Relaxed crystal structures

AgF (Fm-3m), relaxed in PBE:
{"group": "Fm-3m", "cell": {"a": 5.024}, "sites": [["Ag", "4a", 0, 0, 0], ["F", "4b", 0.5, 0.5, 0.5]]}
